Relaxed structures from a DFT study of N2O adsorbed on Si(100)-(2×1), with one F on each dimer atom

They can include metastable forms and reference structures, such as a clean host or a free molecule. Learned potentials proposed many of the starting structures, and made any amorphous part.

A slab (F8H16N2OSi56), relaxed in r2SCAN+rVV10 with the first 32 atoms held:
83
Lattice="10.8715 0 0 0 10.8715 0 0 0 27" pbc="T T F"
H 0.805 0.805 5.004
H 6.24 0.804 5
H 1.912 1.912 5.004
H 7.35 1.914 5
H 3.523 3.523 5.004
H 8.957 3.522 5
H 4.63 4.63 5.004
H 10.068 4.632 5
H 0.804 6.24 5
H 6.241 6.241 5.004
H 7.348 7.348 5.004
H 1.914 7.35 5
H 3.522 8.957 5
H 8.959 8.959 5.004
H 4.632 10.068 5
H 10.066 10.066 5.004
Si 0 0 5.927
Si 5.436 0 5.927
Si 2.718 2.718 5.927
Si 8.154 2.718 5.927
Si 0 5.436 5.927
Si 5.436 5.436 5.927
Si 2.718 8.154 5.927
Si 8.154 8.154 5.927
Si 4.077 1.359 7.286
Si 9.513 1.359 7.286
Si 1.359 4.077 7.286
Si 6.795 4.077 7.286
Si 4.077 6.795 7.286
Si 9.513 6.795 7.286
Si 1.359 9.513 7.286
Si 6.795 9.513 7.286
Si 8.132 0.02 8.642
Si 5.453 2.698 8.643
Si 10.854 2.738 8.643
Si 8.177 5.416 8.642
Si 2.698 5.454 8.643
Si 0.021 8.131 8.642
Si 5.416 8.176 8.642
Si 2.738 10.855 8.643
Si 1.363 1.363 9.934
Si 4.073 4.074 9.934
Si 6.798 6.797 9.924
Si 9.511 9.51 9.924
Si 6.791 1.359 10.069
Si 9.518 4.078 10.07
Si 1.359 6.79 10.07
Si 4.077 9.517 10.069
Si 5.439 5.438 11.245
Si 10.87 10.868 11.245
Si 2.716 2.72 11.276
Si 8.154 8.154 11.257
Si 5.431 0.006 11.468
Si 8.154 2.718 11.454
Si 0.007 5.43 11.472
Si 2.719 8.153 11.454
Si 9.569 1.299 12.712
Si 6.741 4.137 12.714
Si 4.137 6.739 12.712
Si 9.458 6.85 12.727
Si 6.85 9.458 12.726
Si 1.299 9.567 12.714
Si 4.018 1.418 12.751
Si 1.418 4.019 12.758
Si 2.204 0.489 13.937
Si 0.485 2.205 13.944
Si 4.947 3.232 13.937
Si 3.232 4.951 13.944
Si 7.649 5.939 13.925
Si 5.937 7.65 13.924
Si 10.369 8.659 13.925
Si 8.657 10.371 13.924
F 2.598 0.014 15.421
F 0.007 2.582 15.425
F 5.422 2.838 15.421
F 2.854 5.429 15.425
F 8.031 5.545 15.431
F 5.543 8.036 15.428
F 10.763 8.277 15.431
F 8.272 10.765 15.428
O 2.736 2.701 16.285
N 3.307 2.13 17.152
N 3.845 1.591 17.976

A slab (F8H16N2OSi56), relaxed in r2SCAN+rVV10 with the first 32 atoms held:
83
Lattice="10.8715 0 0 0 10.8715 0 0 0 27" pbc="T T F"
H 0.805 0.805 5.004
H 6.24 0.804 5
H 1.912 1.912 5.004
H 7.35 1.914 5
H 3.523 3.523 5.004
H 8.957 3.522 5
H 4.63 4.63 5.004
H 10.068 4.632 5
H 0.804 6.24 5
H 6.241 6.241 5.004
H 7.348 7.348 5.004
H 1.914 7.35 5
H 3.522 8.957 5
H 8.959 8.959 5.004
H 4.632 10.068 5
H 10.066 10.066 5.004
Si 0 0 5.927
Si 5.436 0 5.927
Si 2.718 2.718 5.927
Si 8.154 2.718 5.927
Si 0 5.436 5.927
Si 5.436 5.436 5.927
Si 2.718 8.154 5.927
Si 8.154 8.154 5.927
Si 4.077 1.359 7.286
Si 9.513 1.359 7.286
Si 1.359 4.077 7.286
Si 6.795 4.077 7.286
Si 4.077 6.795 7.286
Si 9.513 6.795 7.286
Si 1.359 9.513 7.286
Si 6.795 9.513 7.286
Si 8.134 0.022 8.642
Si 5.455 2.7 8.645
Si 10.858 2.734 8.643
Si 8.165 5.419 8.641
Si 2.7 5.455 8.645
Si 0.022 8.134 8.642
Si 5.419 8.165 8.641
Si 2.734 10.858 8.643
Si 1.369 1.369 9.946
Si 4.079 4.079 9.94
Si 6.785 6.785 9.945
Si 9.515 9.515 9.927
Si 9.508 4.075 10.05
Si 4.075 9.508 10.05
Si 6.795 1.361 10.069
Si 1.361 6.795 10.069
Si 8.155 8.155 11.249
Si 0.002 0.002 11.259
Si 2.73 2.73 11.283
Si 5.427 5.427 11.289
Si 10.854 5.434 11.44
Si 5.434 10.854 11.44
Si 8.162 2.723 11.452
Si 2.723 8.162 11.452
Si 9.565 1.302 12.726
Si 4.022 1.375 12.718
Si 1.375 4.022 12.718
Si 6.769 4.137 12.739
Si 4.138 6.769 12.739
Si 9.456 6.855 12.717
Si 6.855 9.455 12.717
Si 1.302 9.565 12.726
Si 2.208 0.495 13.934
Si 0.495 2.208 13.934
Si 7.668 5.951 13.947
Si 5.951 7.668 13.947
Si 10.367 8.654 13.925
Si 8.654 10.367 13.925
Si 5.162 2.974 14.003
Si 2.974 5.162 14.003
O 4.039 4.039 14.538
F 5.834 2.312 15.282
F 2.311 5.833 15.282
F 2.599 0.115 15.44
F 0.115 2.599 15.44
F 8.117 5.561 15.434
F 5.562 8.117 15.434
F 10.745 8.27 15.432
F 8.27 10.745 15.432
N 5.466 5.465 16.783
N 5.326 5.31 17.855

A slab (F8H16N2OSi56), relaxed in r2SCAN+rVV10 with the first 32 atoms held:
83
Lattice="10.8715 0 0 0 10.8715 0 0 0 27" pbc="T T F"
H 0.805 0.805 5.004
H 6.24 0.804 5
H 1.912 1.912 5.004
H 7.35 1.914 5
H 3.523 3.523 5.004
H 8.957 3.522 5
H 4.63 4.63 5.004
H 10.068 4.632 5
H 0.804 6.24 5
H 6.241 6.241 5.004
H 7.348 7.348 5.004
H 1.914 7.35 5
H 3.522 8.957 5
H 8.959 8.959 5.004
H 4.632 10.068 5
H 10.066 10.066 5.004
Si 0 0 5.927
Si 5.436 0 5.927
Si 2.718 2.718 5.927
Si 8.154 2.718 5.927
Si 0 5.436 5.927
Si 5.436 5.436 5.927
Si 2.718 8.154 5.927
Si 8.154 8.154 5.927
Si 4.077 1.359 7.286
Si 9.513 1.359 7.286
Si 1.359 4.077 7.286
Si 6.795 4.077 7.286
Si 4.077 6.795 7.286
Si 9.513 6.795 7.286
Si 1.359 9.513 7.286
Si 6.795 9.513 7.286
Si 8.136 0.019 8.645
Si 5.457 2.699 8.642
Si 10.855 2.73 8.641
Si 8.17 5.422 8.642
Si 2.698 5.457 8.642
Si 0.019 8.136 8.645
Si 5.422 8.17 8.642
Si 2.729 10.855 8.641
Si 1.35 1.35 9.945
Si 4.08 4.08 9.927
Si 6.804 6.804 9.945
Si 9.515 9.515 9.94
Si 9.511 4.073 10.05
Si 6.796 1.359 10.069
Si 1.359 6.797 10.069
Si 4.072 9.511 10.05
Si 2.719 2.719 11.249
Si 5.438 5.438 11.258
Si 8.166 8.166 11.282
Si 10.863 10.863 11.29
Si 5.418 -0.001 11.441
Si 10.87 5.419 11.44
Si 8.158 2.727 11.452
Si 2.726 8.159 11.453
Si 9.573 1.333 12.738
Si 4.019 1.419 12.718
Si 1.419 4.021 12.716
Si 6.737 4.13 12.726
Si 4.13 6.738 12.726
Si 9.458 6.811 12.718
Si 6.811 9.458 12.718
Si 1.333 9.574 12.74
Si 2.231 0.516 13.948
Si 0.514 2.234 13.946
Si 4.932 3.219 13.926
Si 3.219 4.931 13.925
Si 7.644 5.93 13.934
Si 5.931 7.644 13.934
Si 10.598 8.411 14.004
Si 8.41 10.599 14.003
O 9.475 9.476 14.539
F 7.747 0.399 15.281
F 0.397 7.747 15.282
F 2.677 0.128 15.437
F 0.124 2.685 15.432
F 5.31 2.835 15.433
F 2.834 5.309 15.432
F 8.034 5.55 15.44
F 5.551 8.034 15.441
N 0.007 0.064 16.787
N 10.689 10.852 17.859
